Relaxed structures from a DFT study of CH2C(CH)N adsorbed on Mo(111)

They can include metastable forms and reference structures, such as a clean host or a free molecule. Learned potentials proposed many of the starting structures, and made any amorphous part.

A slab (C3H3Mo84N), relaxed in rev-vdW-DF2 with the first 42 atoms held:
91
Lattice="11.7814 0 0 -5.8907 10.203 0 0 0 25" pbc="T T F"
Mo 9.257 0.486 6
Mo 1.683 1.943 6
Mo 5.891 3.401 6
Mo -1.683 4.859 6
Mo 2.525 6.316 6
Mo 6.732 7.774 6
Mo -0.841 9.231 6
Mo 6.732 0.972 6.909
Mo -0.841 2.429 6.909
Mo 3.366 3.887 6.909
Mo 7.574 5.344 6.909
Mo 0 6.802 6.909
Mo 4.208 8.26 6.909
Mo -3.366 9.717 6.909
Mo 0 0 7.818
Mo 4.208 1.458 7.818
Mo 8.415 2.915 7.818
Mo 0.842 4.373 7.818
Mo 5.049 5.83 7.818
Mo -2.525 7.288 7.818
Mo 1.683 8.745 7.818
Mo 9.257 0.486 8.727
Mo 1.683 1.943 8.727
Mo 5.891 3.401 8.727
Mo -1.683 4.859 8.727
Mo 2.525 6.316 8.727
Mo 6.732 7.774 8.727
Mo -0.841 9.231 8.727
Mo 6.732 0.972 9.636
Mo -0.841 2.429 9.636
Mo 3.366 3.887 9.636
Mo 7.574 5.344 9.636
Mo 0 6.802 9.636
Mo 4.208 8.26 9.636
Mo -3.366 9.717 9.636
Mo 0 0 10.545
Mo 4.208 1.458 10.545
Mo 8.415 2.915 10.545
Mo 0.842 4.373 10.545
Mo 5.049 5.83 10.545
Mo -2.525 7.288 10.545
Mo 1.683 8.745 10.545
Mo 9.262 0.483 11.471
Mo 1.683 1.949 11.462
Mo 5.89 3.404 11.463
Mo -1.681 4.859 11.467
Mo 2.526 6.319 11.458
Mo 6.722 7.768 11.466
Mo -0.837 9.222 11.462
Mo 6.735 0.974 12.387
Mo -0.838 2.429 12.407
Mo 3.371 3.873 12.365
Mo 7.567 5.337 12.408
Mo -0.003 6.787 12.408
Mo 4.212 8.261 12.392
Mo -3.366 9.706 12.38
Mo 11.774 0.004 13.304
Mo 4.205 1.445 13.28
Mo 8.424 2.917 13.303
Mo 0.855 4.38 13.324
Mo 5.024 5.817 13.323
Mo -2.54 7.275 13.293
Mo 1.688 8.742 13.281
Mo 1.671 1.929 14.245
Mo 2.557 6.326 14.22
Mo 9.249 0.486 14.289
Mo 5.904 3.393 14.257
Mo -1.689 4.84 14.269
Mo 6.727 7.765 14.263
Mo -0.814 9.23 14.261
Mo 6.729 1.008 15.022
Mo 3.389 3.769 15.042
Mo 7.537 5.333 15.042
Mo -3.361 9.703 14.999
Mo -0.81 2.45 15.053
Mo -0.113 6.782 15.071
Mo 4.295 8.306 15.082
Mo 1.65 8.735 15.712
Mo 0.057 0.042 15.774
Mo 4.217 1.366 15.76
Mo 8.425 2.918 15.754
Mo 0.973 4.399 15.809
Mo 4.859 5.828 15.84
Mo -2.578 7.283 15.759
N 1.721 6.636 16.196
C 3.058 4.761 16.974
C 2.81 6.189 16.968
C 3.764 7.153 17.453
H 3.437 8.201 17.589
H 3.434 4.331 17.915
H 4.45 6.843 18.254

A slab (C3H3Mo84N), relaxed in rev-vdW-DF2 with the first 42 atoms held:
91
Lattice="11.7814 0 0 -5.8907 10.203 0 0 0 25" pbc="T T F"
Mo 9.257 0.486 6
Mo 1.683 1.943 6
Mo 5.891 3.401 6
Mo -1.683 4.859 6
Mo 2.525 6.316 6
Mo 6.732 7.774 6
Mo -0.841 9.231 6
Mo 6.732 0.972 6.909
Mo -0.841 2.429 6.909
Mo 3.366 3.887 6.909
Mo 7.574 5.344 6.909
Mo 0 6.802 6.909
Mo 4.208 8.26 6.909
Mo -3.366 9.717 6.909
Mo 0 0 7.818
Mo 4.208 1.458 7.818
Mo 8.415 2.915 7.818
Mo 0.842 4.373 7.818
Mo 5.049 5.83 7.818
Mo -2.525 7.288 7.818
Mo 1.683 8.745 7.818
Mo 9.257 0.486 8.727
Mo 1.683 1.943 8.727
Mo 5.891 3.401 8.727
Mo -1.683 4.859 8.727
Mo 2.525 6.316 8.727
Mo 6.732 7.774 8.727
Mo -0.841 9.231 8.727
Mo 6.732 0.972 9.636
Mo -0.841 2.429 9.636
Mo 3.366 3.887 9.636
Mo 7.574 5.344 9.636
Mo 0 6.802 9.636
Mo 4.208 8.26 9.636
Mo -3.366 9.717 9.636
Mo 0 0 10.545
Mo 4.208 1.458 10.545
Mo 8.415 2.915 10.545
Mo 0.842 4.373 10.545
Mo 5.049 5.83 10.545
Mo -2.525 7.288 10.545
Mo 1.683 8.745 10.545
Mo -1.688 4.859 11.447
Mo 9.263 0.492 11.463
Mo 1.681 1.942 11.467
Mo 5.886 3.398 11.463
Mo 2.521 6.316 11.462
Mo 6.737 7.771 11.464
Mo -0.839 9.226 11.47
Mo 6.727 0.967 12.405
Mo -0.835 2.421 12.375
Mo 3.356 3.877 12.392
Mo 7.568 5.327 12.39
Mo 0.006 6.789 12.406
Mo 4.207 8.254 12.391
Mo -3.371 9.709 12.399
Mo 11.777 0.002 13.294
Mo 4.194 1.457 13.298
Mo 8.423 2.901 13.292
Mo 0.825 4.363 13.269
Mo 5.037 5.824 13.286
Mo -2.518 7.267 13.298
Mo 1.686 8.757 13.282
Mo -1.691 4.818 14.245
Mo 9.238 0.498 14.27
Mo 1.673 1.948 14.309
Mo 5.864 3.38 14.264
Mo 2.521 6.278 14.263
Mo 6.725 7.77 14.279
Mo -0.877 9.224 14.276
Mo 6.707 0.977 15.03
Mo 3.328 3.877 15.049
Mo 7.508 5.294 15.007
Mo 4.195 8.252 15.007
Mo -3.387 9.695 15.035
Mo -0.855 2.361 15.078
Mo 0.103 6.885 15.055
Mo 4.189 1.449 15.749
Mo 5.033 5.833 15.749
Mo -2.553 7.208 15.73
Mo 8.471 2.97 15.816
Mo 1.71 8.769 15.751
Mo 5.9 10.138 15.764
Mo 0.84 4.281 15.869
N -1.12 5.569 16.14
C -1.572 3.358 17.078
C -0.948 4.655 17.214
H -1.407 2.722 17.965
C 0.139 4.948 18.068
H 0.454 5.984 18.209
H 0.41 4.233 18.847
